Relaxed structures: P-6m2 InSe(0001) on I4/mmm Ca4Bi2O(001)

5 cells of InSe(0001) on 3 of Ca4Bi2O(001), with [10-10] along [1-10]; the film is strained by −0.5% and −4.2% in the plane and +1.8% along its normal. The learned potential PET-MAD placed the film on the substrate, for up to three pairs of terminations. DFT then relaxed up to 6 Å on each side of the interface, with the rest of the substrate held and the rest of the film rigid, and the same atoms of each slab alone.

The interface (18 Bi, 36 Ca, 40 In, 9 O and 40 Se atoms), relaxed in r2SCAN+rVV10:
143
Lattice="4.7218 4.7218 0 -9.4436 4.7218 0 0 0 69.12" pbc="T T F"
Ca -4.724 4.722 6.619
Ca -0.003 4.722 6.619
Ca 4.719 4.722 6.619
Bi -2.367 2.361 6.762
Bi 2.355 2.361 6.762
Bi -2.367 7.083 6.762
Ca -0.001 2.36 9.145
Ca -7.085 4.721 9.144
O -4.723 4.72 9.08
Ca -2.363 4.721 9.144
O -0.001 4.72 9.08
Ca 2.358 4.721 9.144
O 4.721 4.72 9.08
Ca -4.722 7.082 9.145
Ca -0.001 7.082 9.145
Bi -2.361 2.361 11.463
Bi 2.361 2.361 11.463
Bi -2.361 7.083 11.463
Ca 0 0 11.835
Ca -4.722 4.722 11.835
Ca 0 4.722 11.835
Ca -2.361 2.361 14.693
Ca 2.361 2.361 14.693
Ca -2.361 7.083 14.693
Bi 0 0 15.064
Bi -4.722 4.722 15.064
Bi 0 4.722 15.064
Ca -4.722 2.361 17.38
O -2.361 2.361 17.38
Ca 0 2.361 17.38
O 2.361 2.361 17.38
Ca -7.083 4.722 17.38
Ca -2.361 4.722 17.38
Ca 2.361 4.722 17.38
Ca -4.722 7.083 17.38
O -2.361 7.083 17.38
Bi 0 0 19.696
Bi -4.722 4.722 19.696
Bi 0 4.722 19.696
Ca -2.361 2.361 20.068
Ca 2.361 2.361 20.068
Ca -2.361 7.083 20.068
Ca 0 0 22.926
Ca -4.722 4.722 22.926
Ca 0 4.722 22.926
Bi -2.361 2.361 23.297
Bi 2.361 2.361 23.297
Bi -2.361 7.083 23.297
Ca -0.006 2.356 25.632
Ca -7.085 4.721 25.629
Ca -2.357 4.72 25.63
Ca 2.353 4.716 25.632
Ca -4.723 7.085 25.63
Ca 0 7.078 25.628
O -4.718 4.726 25.7
O -0.006 4.716 25.664
O -4.726 9.438 25.679
Bi -2.375 2.344 27.956
Bi 2.345 2.349 27.956
Bi -2.346 7.095 27.951
Ca -4.709 4.735 28.22
Ca -0.016 4.716 28.283
Ca -4.725 9.429 28.265
Se -0.786 3.043 31.249
Se 2.98 3.991 31.242
Se -7.466 4.874 31.202
Se -3.717 5.783 31.232
Se 0.1 6.76 31.198
In -2.085 7.413 32.533
In -0.153 0.85 32.614
In -3.008 3.62 32.565
In 0.797 4.632 32.618
In -5.883 6.493 32.561
In -2.062 7.439 35.346
In -0.161 0.842 35.382
In -2.999 3.663 35.359
In 0.785 4.619 35.384
In -5.839 6.501 35.357
Se -0.821 3.013 36.682
Se 2.956 3.958 36.682
Se -7.432 4.902 36.682
Se -3.655 5.846 36.682
Se 0.123 6.791 36.682
Se -0.178 0.818 39.856
Se -3.011 3.651 39.856
Se 0.767 4.596 39.856
Se -5.844 6.484 39.856
Se -2.067 7.429 39.856
In -2.358 1.473 41.175
In 1.419 2.417 41.175
In -5.191 4.306 41.175
In -1.414 5.25 41.175
In -4.247 8.084 41.175
In -2.358 1.474 43.956
In 1.419 2.418 43.956
In -5.191 4.307 43.956
In -1.414 5.251 43.956
In -4.247 8.085 43.956
Se -0.179 0.822 45.275
Se -3.012 3.655 45.275
Se 0.765 4.6 45.275
Se -5.845 6.488 45.275
Se -2.068 7.433 45.275
Se -0.82 3.006 48.449
Se 2.958 3.951 48.449
Se -7.43 4.895 48.449
Se -3.653 5.84 48.449
Se 0.125 6.784 48.449
In -0.166 0.83 49.767
In -2.999 3.663 49.767
In 0.779 4.607 49.767
In -5.832 6.496 49.767
In -2.055 7.44 49.767
In -0.166 0.833 52.548
In -2.999 3.666 52.548
In 0.778 4.611 52.548
In -5.833 6.499 52.548
In -2.055 7.444 52.548
Se -0.821 3.013 53.868
Se 2.956 3.958 53.868
Se -7.432 4.902 53.868
Se -3.655 5.846 53.868
Se 0.123 6.791 53.868
Se -0.178 0.818 57.042
Se -3.011 3.651 57.042
Se 0.767 4.596 57.042
Se -5.844 6.484 57.042
Se -2.067 7.429 57.042
In -2.358 1.473 58.36
In 1.419 2.417 58.36
In -5.191 4.306 58.36
In -1.414 5.25 58.36
In -4.247 8.084 58.36
In -2.352 1.466 61.145
In 1.425 2.41 61.145
In -5.185 4.299 61.145
In -1.408 5.243 61.145
In -4.241 8.076 61.145
Se -0.173 0.811 62.462
Se -3.006 3.644 62.462
Se 0.771 4.588 62.462
Se -5.839 6.477 62.462
Se -2.062 7.421 62.462

The strained slab of P-6m2 InSe(0001) alone (40 In and 40 Se atoms), relaxed in r2SCAN+rVV10:
80
Lattice="4.7218 4.7218 0 -9.4436 4.7218 0 0 0 44.8" pbc="T T F"
Se -0.834 3.007 6.799
Se 2.943 3.952 6.799
Se -7.444 4.896 6.799
Se -3.667 5.84 6.8
Se 0.111 6.786 6.799
In -0.18 0.828 8.119
In -3.013 3.66 8.119
In 0.764 4.606 8.119
In -5.846 6.494 8.119
In -2.069 7.438 8.119
In -0.182 0.835 10.904
In -3.016 3.667 10.905
In 0.761 4.612 10.904
In -5.848 6.5 10.905
In -2.072 7.444 10.904
Se -0.837 3.012 12.221
Se 2.941 3.957 12.221
Se -7.447 4.901 12.221
Se -3.67 5.846 12.221
Se 0.108 6.79 12.221
Se -0.193 0.817 15.395
Se -3.026 3.65 15.395
Se 0.751 4.595 15.395
Se -5.859 6.484 15.395
Se -2.082 7.428 15.395
In -2.374 1.472 16.713
In 1.404 2.417 16.713
In -5.207 4.306 16.713
In -1.429 5.25 16.713
In -4.262 8.083 16.713
In -2.374 1.473 19.495
In 1.404 2.418 19.495
In -5.207 4.306 19.495
In -1.429 5.251 19.495
In -4.262 8.084 19.495
Se -0.195 0.821 20.813
Se -3.028 3.655 20.813
Se 0.75 4.599 20.813
Se -5.861 6.488 20.813
Se -2.083 7.432 20.813
Se -0.835 3.006 23.987
Se 2.942 3.95 23.987
Se -7.446 4.895 23.987
Se -3.668 5.839 23.987
Se 0.109 6.783 23.987
In -0.181 0.829 25.306
In -3.014 3.662 25.306
In 0.763 4.607 25.306
In -5.847 6.495 25.306
In -2.07 7.44 25.306
In -0.182 0.833 28.087
In -3.015 3.666 28.087
In 0.763 4.61 28.087
In -5.848 6.499 28.087
In -2.07 7.443 28.087
Se -0.837 3.012 29.406
Se 2.941 3.957 29.406
Se -7.447 4.901 29.406
Se -3.67 5.846 29.406
Se 0.108 6.79 29.406
Se -0.193 0.817 32.58
Se -3.026 3.65 32.58
Se 0.751 4.595 32.58
Se -5.859 6.484 32.58
Se -2.082 7.428 32.58
In -2.374 1.472 33.899
In 1.404 2.417 33.899
In -5.207 4.306 33.899
In -1.429 5.25 33.899
In -4.262 8.083 33.899
In -2.367 1.465 36.684
In 1.41 2.41 36.684
In -5.2 4.298 36.684
In -1.423 5.243 36.684
In -4.256 8.076 36.684
Se -0.189 0.81 38.001
Se -3.022 3.643 38.001
Se 0.756 4.588 38.001
Se -5.855 6.476 38.001
Se -2.077 7.421 38.001
